Relaxed point defects in Ca6VO8 (Fm-3m)

Each is one defect in a periodic cell, named by the atoms that it adds and removes. Nearby atoms may have rearranged, and its site needn't be the most stable one. Unless it was free, the lattice is the bulk crystal's, which may come from another functional.

One O vacancy (Ca36O47V6, net moment 8 μB), relaxed in r2SCAN+U:
89
Lattice="-4.7005 9.386 4.7096 -14.0865 14.0865 0 -14.0865 14.0865 18.8385" pbc="T T T"
V -4.678 4.695 0.017
Ca -7.044 7.054 0.018
O -9.387 9.398 1.912
O -4.68 4.69 2.036
O -14.058 14.083 2.035
Ca -2.351 4.681 2.349
O -2.34 2.355 2.356
O -7.038 7.044 2.352
Ca -4.69 7.038 2.388
O -11.727 11.745 2.355
Ca -14.079 16.405 2.36
Ca -11.749 14.084 2.487
Ca -7.038 7.07 4.707
O -4.668 7.358 4.707
O -6.844 9.399 4.701
V -4.751 9.393 4.708
O -9.397 12.17 4.71
O -11.431 14.079 4.742
Ca -16.397 16.417 4.706
O -14.07 16.751 4.719
O -16.113 18.757 4.708
Ca -16.44 21.009 4.709
Ca -7.04 9.395 7.043
Ca -18.779 21.129 7.027
O -7.04 7.043 7.07
O -11.735 11.74 7.067
Ca -9.38 11.73 7.071
Ca -11.711 14.084 7.086
O -16.424 16.438 7.067
Ca -14.075 16.437 7.072
Ca -16.445 18.773 7.064
O -9.39 9.402 7.396
O -18.769 18.778 7.386
V -9.386 9.393 9.42
O -9.384 11.314 9.421
V -14.07 14.101 9.421
O -12.07 14.081 9.421
O -14.084 16.113 9.414
Ca -16.416 16.444 9.422
V -18.768 18.786 9.404
O -16.756 18.789 9.414
O -18.779 20.7 9.421
Ca -16.435 21.114 9.433
Ca -21.118 21.158 9.402
O -21.44 23.474 9.425
O -14.087 14.092 11.341
O -9.382 9.402 11.452
Ca -14.078 16.478 11.738
O -11.733 11.742 11.775
Ca -11.72 14.09 11.756
O -16.428 16.435 11.776
Ca -16.431 18.783 11.782
O -21.119 21.129 11.774
Ca -18.785 21.093 11.816
Ca -21.147 23.487 11.771
Ca -23.473 25.823 11.765
O -18.788 23.469 12.217
O -11.434 14.087 14.099
Ca -16.438 16.448 14.134
O -14.078 16.863 14.123
O -16.104 18.781 14.132
Ca -16.454 21.111 14.131
Ca -21.14 21.253 14.133
O -18.792 21.445 14.132
O -20.828 23.501 14.139
O -23.483 26.257 14.13
O -23.49 28.172 16.148
Ca -18.782 21.089 16.447
Ca -25.843 28.177 16.353
O -16.43 16.44 16.481
Ca -14.082 16.444 16.51
Ca -16.424 18.778 16.486
O -21.117 21.131 16.483
Ca -21.123 23.491 16.501
O -25.812 25.834 16.484
Ca -23.477 25.867 16.524
O -14.059 14.093 16.794
O -23.465 23.485 16.923
Ca -16.411 16.427 18.837
O -16.755 18.79 18.845
O -18.776 20.699 18.839
Ca -16.437 21.115 18.826
V -23.457 23.469 18.841
O -21.438 23.482 18.833
O -23.481 25.509 18.839
O -28.149 30.217 18.845
Ca -21.103 23.485 21.202
Ca -23.471 25.861 21.16
O -23.488 28.17 21.529
